Relaxed structures from a DFT study of Ge on Hf's site in HfZrO4 (P-1)

They can include metastable forms and reference structures, such as a clean host or a free molecule. Learned potentials proposed many of the starting structures, and made any amorphous part.

A periodic cell (GeHf11O48Zr12), relaxed in r2SCAN:
72
Lattice="-6.0065 5.1987 -5.2178 -6.0416 -5.2094 -5.2139 -3.3502 0.0228 10.493" pbc="T T T"
O -8.569 -0.874 -7.064
Zr -10.297 0.251 -6.703
Hf -7.358 -2.35 -6.309
Hf -7.341 2.816 -6.288
O -9.047 1.723 -5.993
O -10.94 -1.277 -5.314
O -6.245 1.275 -5.1
O -6.129 -3.809 -4.957
O -11.35 1.296 -5.005
O -8.14 -1.698 -4.459
O -8.091 3.496 -4.421
Hf -9.835 -2.815 -4.108
Hf -9.765 2.38 -4.1
Zr -6.876 -0.284 -3.709
Zr -12.05 -0.215 -3.663
O -8.599 0.872 -3.388
O -5.32 -1.654 -2.873
O -10.458 -1.356 -2.696
O -5.331 3.782 -2.71
O -5.801 1.27 -2.468
O -10.912 1.352 -2.431
O -6.014 -4.084 -2.234
O -7.581 -0.913 -1.805
O -2.513 -0.903 -1.82
O -7.698 4.241 -1.799
O -12.763 -0.853 -1.743
Zr -9.33 0.209 -1.484
Zr -4.202 0.218 -1.49
Zr -14.481 0.246 -1.427
Hf -6.468 -2.461 -1.074
Hf -6.457 2.805 -1.071
O -3.003 1.703 -0.78
O -8.229 -3.465 -0.738
O -8.157 1.706 -0.749
O -10.046 -1.256 -0.072
O -4.91 -1.28 -0.149
O -5.342 1.291 0.14
O -10.5 1.305 0.16
O -12.387 -1.69 0.841
O -7.235 -1.729 0.823
O -7.213 3.49 0.823
Hf -8.95 -2.794 1.145
Hf -8.926 2.4 1.13
Zr -11.224 -0.161 1.544
Zr -6.033 -0.226 1.515
Zr -0.855 -0.182 1.563
O -7.747 0.901 1.828
O -2.607 0.913 1.832
O -13.033 1.028 1.83
O -7.763 -4.29 1.871
O -9.617 -1.316 2.517
O -4.448 -1.344 2.494
O -9.545 3.874 2.543
O -10.074 -3.839 2.843
O -10.069 1.38 2.771
O -4.929 1.365 2.762
O -6.745 -0.865 3.433
Zr -8.464 0.248 3.732
Zr -3.343 0.235 3.729
Hf -5.545 -2.363 4.139
Hf -5.555 2.832 4.175
O -7.286 -3.402 4.482
O -7.28 1.763 4.459
O -9.095 -1.255 5.118
O -4.034 -1.263 5.142
O -9.129 3.983 5.163
O -4.491 1.305 5.407
O -6.371 -1.707 6.036
Ge -7.925 -2.729 6.185
Hf -8.038 2.392 6.361
Zr -5.139 -0.212 6.786
O -6.854 0.902 7.078

A periodic cell (GeHf11O48Zr12, charge +2), relaxed in r2SCAN:
72
Lattice="-6.0065 5.1987 -5.2178 -6.0416 -5.2094 -5.2139 -3.3502 0.0228 10.493" pbc="T T T"
O -10.52 1.183 -8.439
O -8.519 -0.85 -7.131
Zr -10.205 0.094 -6.531
Hf -7.379 -2.421 -6.32
Hf -7.349 2.796 -6.31
O -9.032 1.671 -6.003
O -10.934 -1.331 -5.26
O -6.283 -3.786 -5.054
O -6.223 1.292 -5.11
O -11.357 1.256 -5.032
O -8.167 -1.652 -4.5
O -8.104 3.48 -4.441
Hf -9.819 -2.833 -4.089
Hf -9.81 2.391 -4.108
Zr -6.931 -0.213 -3.717
Zr -12.059 -0.231 -3.63
O -8.638 0.9 -3.386
O -5.401 -1.543 -2.88
O -10.457 -1.356 -2.678
O -5.287 3.801 -2.683
O -5.809 1.298 -2.48
O -5.766 -4.04 -2.382
O -10.945 1.365 -2.429
O -7.612 -0.879 -1.8
O -2.519 -0.905 -1.816
O -7.622 4.283 -1.829
O -12.775 -0.875 -1.736
Zr -9.352 0.23 -1.492
Zr -4.209 0.226 -1.512
Zr -14.502 0.235 -1.417
Hf -6.458 -2.351 -1.061
Hf -6.462 2.787 -1.071
O -8.091 -3.534 -0.758
O -8.176 1.733 -0.763
O -3.038 1.727 -0.799
O -9.967 -1.302 -0.078
O -4.889 -1.286 -0.148
O -5.34 1.276 0.145
O -10.506 1.255 0.169
O -7.208 -1.709 0.79
O -12.357 -1.624 0.836
O -7.234 3.514 0.805
Hf -8.882 -2.858 1.113
Hf -8.919 2.415 1.12
Zr -10.97 -0.298 1.524
Zr -6.01 -0.212 1.534
Zr -0.878 -0.248 1.491
O -7.733 0.914 1.84
O -2.557 0.922 1.836
O -7.72 -4.268 1.933
O -9.532 -1.381 2.512
O -4.432 -1.341 2.504
O -9.551 3.854 2.548
O -10.08 -3.869 2.795
O -10.077 1.34 2.755
O -4.9 1.354 2.764
O -6.755 -0.9 3.446
Zr -3.32 0.212 3.722
Zr -8.419 0.293 3.735
Hf -5.565 -2.384 4.168
Hf -5.532 2.833 4.17
O -7.234 1.759 4.483
O -7.3 -3.461 4.631
O -4.058 -1.291 5.145
O -9.1 -1.239 5.102
O -9.127 3.968 5.168
O -4.422 1.287 5.376
Ge -8.089 -2.494 6.072
O -6.404 -1.737 6.085
Hf -8.012 2.414 6.371
Zr -5.134 -0.212 6.79
O -6.836 0.921 7.075

A periodic cell (GeHf11O48Zr12, charge -2), relaxed in r2SCAN:
72
Lattice="-6.0065 5.1987 -5.2178 -6.0416 -5.2094 -5.2139 -3.3502 0.0228 10.493" pbc="T T T"
O -8.537 -0.895 -7.009
Zr -10.262 0.239 -6.731
Hf -7.352 -2.403 -6.282
Hf -7.329 2.832 -6.277
O -9.048 1.754 -6.001
O -6.459 -4.054 -5.262
O -10.944 -1.266 -5.313
O -6.253 1.322 -5.08
O -11.349 1.3 -5.024
O -8.132 -1.759 -4.385
O -8.064 3.485 -4.394
Hf -9.839 -2.82 -4.129
Hf -9.776 2.395 -4.097
Zr -6.89 -0.263 -3.684
Zr -12.051 -0.212 -3.668
O -8.618 0.878 -3.392
O -10.48 -1.359 -2.709
O -5.302 3.849 -2.716
O -5.423 -1.23 -2.539
O -10.929 1.351 -2.453
O -5.825 1.392 -2.48
O -5.958 -3.976 -2.307
O -12.776 -0.875 -1.753
O -7.729 -0.942 -1.778
O -2.495 -0.861 -1.785
O -7.656 4.288 -1.788
Zr -9.361 0.214 -1.484
Zr -4.257 0.203 -1.498
Zr -14.524 0.256 -1.46
Hf -6.447 -2.392 -1.063
Hf -6.454 2.834 -1.077
O -8.206 -3.458 -0.769
O -8.163 1.731 -0.77
O -3.101 1.793 -0.825
O -10.043 -1.286 -0.092
O -4.868 -1.276 -0.032
O -5.39 1.271 0.139
O -10.474 1.276 0.161
O -7.22 -1.731 0.839
O -7.197 3.466 0.842
O -12.332 -1.765 0.862
Hf -8.953 -2.804 1.106
Hf -8.923 2.4 1.12
Zr -0.84 -0.152 1.516
Zr -11.164 -0.223 1.578
Zr -6.027 -0.22 1.557
O -7.782 -4.325 1.813
O -7.758 0.883 1.821
O -2.642 0.874 1.798
O -12.863 0.827 1.871
O -4.44 -1.356 2.541
O -9.559 -1.338 2.514
O -9.546 3.869 2.55
O -10.082 -3.806 2.709
O -4.94 1.361 2.748
O -10.058 1.385 2.785
O -6.745 -0.863 3.482
Zr -3.327 0.234 3.723
Zr -8.497 0.247 3.761
Hf -5.549 -2.377 4.165
Hf -5.573 2.827 4.162
O -7.25 -3.481 4.4
O -7.284 1.753 4.455
O -3.932 -1.258 5.134
O -9.274 -1.135 5.085
O -9.063 3.928 5.17
O -4.488 1.282 5.347
O -6.17 -1.77 6.062
Ge -7.813 -2.801 6.292
Hf -8.038 2.409 6.374
Zr -5.122 -0.193 6.782
O -6.887 0.852 7.045

A periodic cell (GeHf11O48Zr12, charge -1, atomic moments summing to 0.9 μB), relaxed in r2SCAN:
72
Lattice="-6.0065 5.1987 -5.2178 -6.0416 -5.2094 -5.2139 -3.3502 0.0228 10.493" pbc="T T T"
O -8.545 -0.872 -7.028
Zr -10.284 0.242 -6.72
Hf -7.354 -2.396 -6.286
Hf -7.339 2.819 -6.283
O -9.057 1.745 -6.003
O -10.944 -1.272 -5.313
O -6.356 -3.985 -5.186
O -6.253 1.283 -5.091
O -11.357 1.292 -5.029
O -8.132 -1.739 -4.412
O -8.071 3.479 -4.399
Hf -9.839 -2.821 -4.13
Hf -9.772 2.387 -4.1
Zr -6.876 -0.278 -3.688
Zr -12.055 -0.214 -3.663
O -8.618 0.87 -3.391
O -10.476 -1.357 -2.704
O -5.311 3.835 -2.715
O -5.351 -1.345 -2.645
O -5.823 1.357 -2.479
O -10.935 1.355 -2.445
O -5.951 -3.975 -2.329
O -7.668 -0.919 -1.779
O -2.494 -0.866 -1.791
O -7.661 4.288 -1.785
O -12.774 -0.86 -1.741
Zr -14.529 0.24 -1.45
Zr -9.348 0.212 -1.487
Zr -4.252 0.197 -1.505
Hf -6.446 -2.408 -1.071
Hf -6.458 2.824 -1.075
O -8.202 -3.462 -0.757
O -8.17 1.731 -0.763
O -3.073 1.763 -0.819
O -10.042 -1.273 -0.081
O -4.883 -1.279 -0.065
O -5.379 1.276 0.135
O -10.489 1.288 0.16
O -7.224 -1.727 0.834
O -7.21 3.479 0.838
O -12.353 -1.738 0.861
Hf -8.947 -2.797 1.117
Hf -8.923 2.395 1.129
Zr -6.028 -0.221 1.544
Zr -0.849 -0.164 1.524
Zr -11.18 -0.207 1.568
O -12.921 0.914 1.845
O -7.756 0.886 1.829
O -2.633 0.885 1.807
O -7.769 -4.297 1.856
O -4.435 -1.352 2.527
O -9.58 -1.333 2.523
O -9.549 3.871 2.545
O -10.089 -3.822 2.742
O -10.063 1.381 2.779
O -4.937 1.365 2.753
O -6.742 -0.87 3.469
Zr -3.33 0.24 3.723
Zr -8.487 0.236 3.758
Hf -5.534 -2.369 4.15
Hf -5.571 2.83 4.169
O -7.277 -3.448 4.476
O -7.284 1.753 4.457
O -3.996 -1.26 5.141
O -9.175 -1.217 5.122
O -9.089 3.929 5.165
O -4.482 1.293 5.363
O -6.265 -1.751 6.065
Ge -7.805 -2.796 6.23
Hf -8.043 2.403 6.367
Zr -5.13 -0.185 6.788
O -6.878 0.868 7.052

A periodic cell (GeHf11O48Zr12, charge +2), relaxed in r2SCAN:
72
Lattice="-6.0065 5.1987 -5.2178 -6.0416 -5.2094 -5.2139 -3.3502 0.0228 10.493" pbc="T T T"
O -8.58 -0.928 -7.091
Zr -10.281 0.179 -6.719
Hf -7.338 -2.354 -6.345
Hf -7.39 2.765 -6.319
O -9.067 1.683 -6.027
O -10.918 -1.333 -5.337
O -5.869 -3.793 -5.067
O -11.371 1.231 -5.073
O -6.272 1.329 -5.118
O -8.142 -1.74 -4.49
O -8.153 3.531 -4.482
Hf -9.806 -2.863 -4.147
Hf -9.796 2.369 -4.147
Ge -4.677 -2.871 -3.923
Zr -6.91 -0.261 -3.774
Zr -11.942 -0.291 -3.7
O -8.609 0.873 -3.428
O -5.317 -1.525 -2.829
O -10.46 -1.378 -2.728
O -5.344 3.807 -2.732
O -10.9 1.327 -2.501
O -5.803 1.285 -2.49
O -5.866 -3.918 -2.432
O -2.571 -0.998 -1.952
O -7.629 -0.961 -1.85
O -12.784 -0.842 -1.778
O -7.673 4.247 -1.848
Zr -14.591 0.081 -1.481
Zr -9.323 0.203 -1.523
Zr -4.225 0.19 -1.523
Hf -6.501 -2.442 -1.051
Hf -6.457 2.786 -1.095
O -2.938 1.595 -0.777
O -8.167 1.712 -0.776
O -8.144 -3.618 -0.616
O -4.938 -1.309 -0.156
O -10.04 -1.295 -0.111
O -10.543 1.278 0.081
O -5.343 1.277 0.108
O -12.383 -1.714 0.811
O -7.288 -1.685 0.792
O -7.273 3.581 0.78
Hf -9.028 -2.736 1.098
Hf -8.949 2.382 1.076
Zr -11.205 -0.187 1.511
Zr -6.056 -0.204 1.499
Zr -0.889 -0.22 1.551
O -12.971 0.924 1.804
O -7.758 0.93 1.793
O -2.55 0.944 1.879
O -7.551 -4.05 2.023
O -4.455 -1.367 2.479
O -9.63 -1.316 2.48
O -9.553 3.882 2.495
O -10.082 -3.901 2.734
O -10.091 1.381 2.72
O -4.905 1.353 2.731
O -7.457 -3.361 3.349
O -6.719 -0.79 3.436
Zr -3.36 0.217 3.72
Zr -8.489 0.256 3.719
Hf -5.567 -2.375 4.02
Hf -5.588 2.803 4.145
O -7.319 1.789 4.43
O -4.134 -1.29 5.115
O -9.239 -1.154 5.05
O -9.19 3.966 5.159
O -4.512 1.287 5.354
O -6.59 -1.952 5.846
Hf -8.049 2.39 6.343
Zr -5.227 -0.257 6.709
O -6.889 0.854 7.011

A periodic cell (GeHf23O96Zr24), relaxed in r2SCAN:
144
Lattice="4.2063 -10.4216 -5.2528 -4.2767 -10.3946 5.2606 -6.9153 -0.0147 -10.4522" pbc="T T T"
Zr -3.57 -10.621 -14.141
O -2.686 -9.306 -12.733
O -4.395 -11.387 -12.282
O -4.237 -6.115 -12.284
Zr -0.967 -10.167 -11.98
Hf -3.162 -12.821 -11.56
Hf -3.141 -7.687 -11.573
O -4.861 -13.922 -11.245
O -4.895 -8.694 -11.249
O -6.678 -16.906 -10.596
O -6.726 -11.716 -10.564
O -1.607 -11.697 -10.581
O -6.693 -6.498 -10.58
O -6.695 -1.253 -10.568
O -2.021 -9.127 -10.284
O -7.066 -19.437 -10.182
O -3.964 -17.353 -9.692
O -3.918 -12.166 -9.654
O -3.891 -6.971 -9.661
Ge -5.519 -18.37 -9.538
Hf -5.63 -13.255 -9.369
Hf -5.611 -8.041 -9.37
Hf -0.462 -8.032 -9.374
Hf -5.6 -2.829 -9.372
Zr -2.705 -5.452 -8.97
Zr -7.819 -15.907 -8.944
Zr -2.735 -15.852 -8.948
Zr -2.713 -10.651 -8.936
Zr -7.849 -10.65 -8.929
Zr -7.819 -5.432 -8.945
O -4.457 -14.761 -8.651
O -4.446 -9.554 -8.653
O 0.713 -9.526 -8.656
O -4.42 -4.33 -8.67
O -6.265 -17.278 -8.101
O -1.127 -11.781 -7.965
O -6.227 -6.569 -7.963
O -1.118 -6.563 -7.988
O -6.272 -11.805 -7.947
O -6.231 -1.406 -7.949
O -6.745 -14.334 -7.708
O -1.639 -14.273 -7.738
O -6.748 -9.069 -7.715
O -1.602 -9.064 -7.708
O -6.731 -3.873 -7.722
O 1.694 -11.315 -7.062
O -3.445 -16.511 -7.038
O -8.558 -11.281 -6.997
O -3.439 -11.304 -7.019
O -8.538 -6.089 -7.041
O -3.418 -6.087 -7.035
Zr -0.02 -10.194 -6.75
Zr -5.148 -15.401 -6.727
Zr -5.164 -10.199 -6.734
Zr -5.142 -4.979 -6.748
Hf -2.281 -18.012 -6.311
Hf -7.39 -12.818 -6.305
Hf -2.259 -12.809 -6.314
Hf -7.346 -7.581 -6.335
Hf -2.252 -7.599 -6.321
O -3.991 -19.091 -6.002
O -9.107 -13.881 -6.019
O -3.987 -13.895 -6.02
O -3.973 -8.678 -6.027
O 1.209 -8.711 -6.025
O -9.087 -8.624 -5.993
O -3.956 -3.454 -6.046
O -5.855 -16.896 -5.376
O -0.707 -16.897 -5.353
O -0.7 -11.693 -5.35
O -0.68 -6.494 -5.363
O -5.849 -11.68 -5.327
O -5.828 -6.483 -5.333
O -6.307 -14.328 -5.092
O -1.169 -14.335 -5.123
O -6.299 -9.118 -5.098
O -1.147 -9.133 -5.113
O -6.264 -3.93 -5.1
O -1.147 -3.928 -5.128
O 2.119 -12.141 -4.453
O 2.127 -6.936 -4.469
O -3.034 -17.332 -4.427
O -8.177 -12.117 -4.424
O -3.029 -12.149 -4.424
O -3.004 -6.943 -4.426
O -2.997 -1.713 -4.449
Hf 0.415 -13.217 -4.156
Hf 0.419 -8.035 -4.15
Hf -4.754 -13.211 -4.116
Hf -4.719 -8.022 -4.126
Hf -4.703 -2.811 -4.138
Zr -1.833 -15.831 -3.71
Zr -7.023 -10.586 -3.704
Zr -1.828 -10.637 -3.709
Zr -1.798 -5.428 -3.717
O 1.575 -14.739 -3.459
O -3.569 -14.726 -3.418
O -3.555 -9.529 -3.421
O 1.585 -9.53 -3.429
O -8.824 -9.384 -3.424
O -3.529 -4.321 -3.434
O -0.255 -16.978 -2.744
O -0.255 -11.77 -2.739
O -5.407 -11.735 -2.73
O -5.35 -6.557 -2.723
O -0.208 -6.57 -2.744
O -0.732 -14.26 -2.501
O -5.876 -14.238 -2.478
O -0.731 -9.061 -2.499
O -5.872 -9.046 -2.479
O -0.684 -3.861 -2.504
O -0.74 -19.478 -2.432
O -2.558 -16.495 -1.792
O -7.72 -11.257 -1.825
O -2.557 -11.292 -1.791
O -2.521 -6.082 -1.8
Zr -4.295 -15.381 -1.506
Zr 0.86 -15.389 -1.538
Zr -4.28 -10.183 -1.504
Zr 0.853 -10.206 -1.527
Zr -4.249 -4.979 -1.51
Zr 0.914 -4.998 -1.549
Hf -1.371 -17.985 -1.069
Hf -6.525 -12.762 -1.084
Hf -1.376 -12.805 -1.085
Hf -1.354 -7.596 -1.09
Hf -1.332 -2.384 -1.082
O -3.093 -13.877 -0.791
O -3.078 -8.669 -0.793
O -3.053 -3.462 -0.806
O -4.942 -11.683 -0.101
O -0.284 -14.347 0.114
O -0.283 -9.136 0.122
O -0.232 -3.917 0.102
O -5.39 -9.119 0.16
O -2.132 -12.146 0.819
O -2.104 -6.939 0.804
Hf -3.841 -13.236 1.11
Hf -3.815 -8.014 1.111
Zr -6.053 -10.628 1.557
O -2.65 -14.75 1.803
O -2.65 -9.518 1.834
O -4.468 -11.76 2.526
Zr -3.355 -10.165 3.768

A periodic cell (GeHf23O96Zr24, charge +2), relaxed in r2SCAN:
144
Lattice="4.2063 -10.4216 -5.2528 -4.2767 -10.3946 5.2606 -6.9153 -0.0147 -10.4522" pbc="T T T"
Zr -3.589 -10.644 -14.121
O -2.515 -9.126 -12.897
O -4.323 -11.312 -12.266
O -4.257 -6.091 -12.282
Zr -0.933 -10.228 -11.946
Hf -3.151 -12.826 -11.543
Hf -3.15 -7.631 -11.542
O -4.876 -13.87 -11.258
O -4.854 -8.693 -11.246
O -6.693 -11.696 -10.552
O -1.589 -11.715 -10.567
O -6.705 -6.501 -10.57
O -6.738 -1.267 -10.526
O -6.783 -19.4 -10.254
O -2.041 -9.147 -10.317
O -4.18 -17.588 -9.85
O -3.887 -6.954 -9.653
O -3.897 -12.173 -9.641
Hf -5.607 -13.255 -9.369
Hf -5.586 -8.037 -9.368
Hf -0.483 -8.027 -9.377
Hf -5.591 -2.837 -9.347
Ge -5.598 -18.488 -9.11
Zr -2.777 -15.886 -8.971
Zr -7.854 -15.843 -8.97
Zr -7.718 -10.683 -8.923
Zr -2.701 -10.654 -8.924
Zr -7.843 -5.403 -8.936
Zr -2.695 -5.436 -8.943
O -4.481 -14.813 -8.697
O -4.424 -4.334 -8.651
O -4.427 -9.556 -8.649
O 0.707 -9.511 -8.65
O -6.258 -17.132 -8.037
O -6.244 -6.578 -7.953
O -1.122 -6.563 -7.972
O -6.259 -11.802 -7.937
O -1.12 -11.804 -7.95
O -6.221 -1.376 -7.934
O -1.681 -14.318 -7.758
O -6.739 -14.303 -7.699
O -6.696 -9.075 -7.724
O -1.602 -9.068 -7.711
O -6.723 -3.853 -7.716
O -3.514 -16.589 -7.124
O 1.704 -11.318 -7.063
O -9.238 -8.573 -7.099
O -3.434 -11.311 -7.017
O -8.56 -11.248 -6.985
O -3.438 -6.101 -7.029
O -8.511 -6.006 -7.005
Zr -5.171 -15.4 -6.731
Zr -5.134 -10.197 -6.718
Zr -0.014 -10.188 -6.735
Zr -5.146 -4.98 -6.737
Hf -7.356 -7.58 -6.408
Hf -2.308 -18.028 -6.326
Hf -7.398 -12.823 -6.276
Hf -2.259 -12.818 -6.319
Hf -2.248 -7.594 -6.316
O -4 -19.113 -6.001
O -9.123 -13.863 -6.003
O -3.98 -13.92 -6.027
O -3.971 -8.684 -6.008
O 1.258 -8.746 -5.995
O -3.958 -3.472 -6.027
O -5.855 -16.889 -5.353
O -0.72 -16.912 -5.364
O -5.836 -11.689 -5.32
O -0.701 -11.693 -5.343
O -5.921 -6.504 -5.329
O -0.681 -6.494 -5.349
O -6.315 -14.321 -5.085
O -1.184 -14.343 -5.132
O -6.333 -9.129 -5.12
O -1.137 -9.126 -5.112
O -6.279 -3.947 -5.1
O -1.137 -3.925 -5.113
O -3.066 -17.308 -4.462
O 2.125 -6.936 -4.458
O -8.17 -12.125 -4.405
O -3.033 -12.138 -4.437
O 2.096 -12.13 -4.433
O -3.032 -6.922 -4.439
O -3.005 -1.725 -4.432
Hf -4.746 -13.21 -4.117
Hf 0.382 -13.214 -4.143
Hf -4.727 -8.027 -4.128
Hf 0.425 -8.025 -4.145
Hf -4.712 -2.832 -4.125
Zr -1.874 -15.808 -3.714
Zr -6.961 -10.62 -3.691
Zr -1.829 -10.631 -3.707
Zr -1.804 -5.439 -3.708
O 1.56 -14.713 -3.453
O -3.577 -14.707 -3.395
O -8.735 -9.482 -3.404
O -3.536 -9.488 -3.381
O 1.635 -9.497 -3.406
O -3.527 -4.319 -3.409
O -0.294 -16.928 -2.761
O -5.381 -11.75 -2.712
O -0.239 -11.744 -2.722
O -5.381 -6.565 -2.736
O -0.213 -6.552 -2.732
O -5.883 -14.247 -2.465
O -0.758 -14.228 -2.499
O -5.861 -9.058 -2.479
O -0.712 -9.048 -2.49
O -0.698 -3.838 -2.499
O -2.594 -16.515 -1.808
O -7.69 -11.274 -1.793
O -2.567 -11.303 -1.814
O -2.561 -6.137 -1.814
Zr -4.298 -15.375 -1.488
Zr 0.84 -15.352 -1.525
Zr -4.27 -10.187 -1.485
Zr 0.859 -10.179 -1.525
Zr -4.268 -4.988 -1.527
Zr 0.897 -4.989 -1.537
Hf -1.362 -17.941 -1.081
Hf -6.52 -12.783 -1.058
Hf -1.373 -12.776 -1.078
Hf -1.354 -7.593 -1.063
Hf -1.38 -2.417 -1.062
O -3.077 -13.867 -0.76
O -3.072 -3.478 -0.792
O -3.013 -8.771 -0.641
O 0.077 -16.748 -0.189
O -4.952 -11.672 -0.08
O -0.295 -14.254 0.137
O -0.25 -9.139 0.132
O -0.239 -3.91 0.114
O -5.405 -9.099 0.153
O -2.169 -12.008 0.821
O -2.148 -6.874 0.795
Hf -3.841 -13.217 1.105
Hf -3.887 -7.911 1.098
Zr -6.09 -10.612 1.548
O -2.655 -14.703 1.815
O -2.422 -9.242 2.038
O -4.445 -11.726 2.538
O -4.917 -9.066 2.775
Zr -3.448 -10.314 3.763

A periodic cell (GeHf23O96Zr24, charge -2), relaxed in r2SCAN:
144
Lattice="4.2063 -10.4216 -5.2528 -4.2767 -10.3946 5.2606 -6.9153 -0.0147 -10.4522" pbc="T T T"
Zr -3.554 -10.59 -14.186
O -2.625 -9.205 -12.799
O -4.363 -11.343 -12.265
O -4.414 -6.165 -12.271
Zr -0.933 -10.183 -12.004
Hf -3.161 -12.8 -11.559
Hf -3.124 -7.611 -11.562
O -4.868 -13.889 -11.248
O -4.878 -8.683 -11.249
O -6.718 -11.677 -10.554
O -1.582 -11.698 -10.582
O -6.714 -6.493 -10.555
O -6.632 -1.324 -10.56
O -2.019 -9.13 -10.299
O -3.888 -6.949 -9.654
O -3.896 -12.154 -9.644
Ge -5.383 -18.454 -9.433
Hf -5.603 -8.03 -9.372
Hf -0.466 -8.028 -9.368
Hf -5.589 -2.825 -9.364
Hf -5.625 -13.226 -9.349
Zr -7.842 -15.873 -8.911
Zr -2.714 -15.834 -8.94
Zr -7.849 -10.63 -8.917
Zr -2.695 -10.635 -8.942
Zr -7.831 -5.433 -8.919
Zr -2.681 -5.446 -8.938
O -4.467 -14.766 -8.666
O 0.696 -9.557 -8.682
O -4.422 -9.534 -8.655
O -4.416 -4.347 -8.658
O -1.117 -11.773 -7.966
O -6.237 -6.564 -7.954
O -6.244 -11.742 -7.948
O -1.098 -6.574 -7.944
O -6.216 -1.382 -7.945
O -6.382 -16.83 -7.763
O -1.622 -14.255 -7.726
O -6.762 -14.209 -7.712
O -6.722 -9.056 -7.727
O -1.601 -9.06 -7.71
O -6.729 -3.86 -7.709
O -3.442 -16.48 -7.017
O -8.569 -11.3 -7.009
O -3.414 -11.279 -7.013
O 1.708 -11.286 -7.044
O -8.547 -6.08 -6.991
O -3.398 -6.084 -7.018
Zr -5.208 -15.416 -6.732
Zr -5.151 -10.192 -6.739
Zr -0.017 -10.186 -6.748
Zr -5.132 -4.979 -6.74
Hf -2.287 -18.002 -6.326
Hf -7.399 -12.79 -6.297
Hf -2.263 -12.803 -6.307
Hf -7.35 -7.592 -6.321
Hf -2.233 -7.598 -6.305
O -9.044 -8.707 -6.059
O 1.117 -8.637 -6.068
O -3.999 -19.071 -6.022
O -9.106 -13.89 -6
O -3.979 -13.858 -6.029
O -3.951 -8.669 -6.03
O -3.937 -3.47 -6.025
O -0.713 -16.892 -5.361
O -5.736 -6.474 -5.354
O -5.816 -16.901 -5.265
O -5.815 -11.698 -5.334
O -0.687 -11.686 -5.342
O -0.679 -6.476 -5.337
O -6.3 -14.347 -5.093
O -1.16 -14.331 -5.11
O -6.261 -9.143 -5.113
O -1.166 -9.135 -5.101
O -6.263 -3.92 -5.096
O -1.128 -3.927 -5.111
O -3.017 -17.356 -4.418
O -8.124 -12.177 -4.383
O -3.008 -12.15 -4.406
O 2.134 -12.137 -4.439
O -7.956 -6.995 -4.407
O 2.112 -6.96 -4.432
O -2.988 -6.949 -4.403
O -2.971 -1.749 -4.412
Hf -4.732 -13.227 -4.136
Hf 0.422 -13.21 -4.146
Hf -4.719 -8.013 -4.136
Hf 0.416 -8.023 -4.143
Hf -4.697 -2.806 -4.131
Zr -1.83 -15.841 -3.702
Zr -6.947 -10.636 -3.678
Zr -1.815 -10.63 -3.699
Zr -1.801 -5.422 -3.703
O 1.567 -14.734 -3.451
O -3.564 -14.734 -3.424
O -8.647 -9.596 -3.381
O -3.55 -9.534 -3.428
O 1.567 -9.545 -3.448
O -3.535 -4.326 -3.423
O -0.249 -16.962 -2.76
O -5.345 -11.768 -2.708
O -0.24 -11.768 -2.727
O -0.242 -6.564 -2.73
O -5.338 -6.548 -2.716
O -0.764 -19.436 -2.564
O -5.866 -14.253 -2.472
O -0.742 -14.248 -2.489
O -0.728 -9.052 -2.487
O -5.848 -9.04 -2.489
O -0.712 -3.838 -2.495
O -2.576 -16.491 -1.805
O -2.537 -11.271 -1.777
O -2.523 -6.063 -1.775
O -7.654 -11.291 -1.749
Zr -4.274 -15.388 -1.497
Zr 0.828 -15.372 -1.509
Zr -4.271 -10.179 -1.507
Zr 0.876 -10.185 -1.522
Zr -4.248 -4.967 -1.496
Zr 0.88 -4.985 -1.524
Hf -1.369 -18.005 -1.059
Hf -6.494 -12.788 -1.057
Hf -1.362 -12.789 -1.067
Hf -1.354 -7.588 -1.077
Hf -1.322 -2.366 -1.068
O -3.088 -13.861 -0.788
O -3.081 -8.653 -0.807
O -3.051 -3.444 -0.797
O 0.033 -16.744 -0.19
O -4.93 -11.675 -0.088
O -0.488 -19.662 -0.042
O -0.283 -14.264 0.145
O -5.403 -9.123 0.11
O -0.28 -9.115 0.125
O -0.249 -3.926 0.125
O -2.131 -12.128 0.82
O -2.111 -6.935 0.823
Hf -3.836 -13.217 1.119
Hf -3.838 -8.007 1.096
Zr -6.054 -10.612 1.545
O -2.673 -14.721 1.821
O -2.664 -9.521 1.8
O -4.476 -11.746 2.528
Zr -3.406 -10.151 3.738
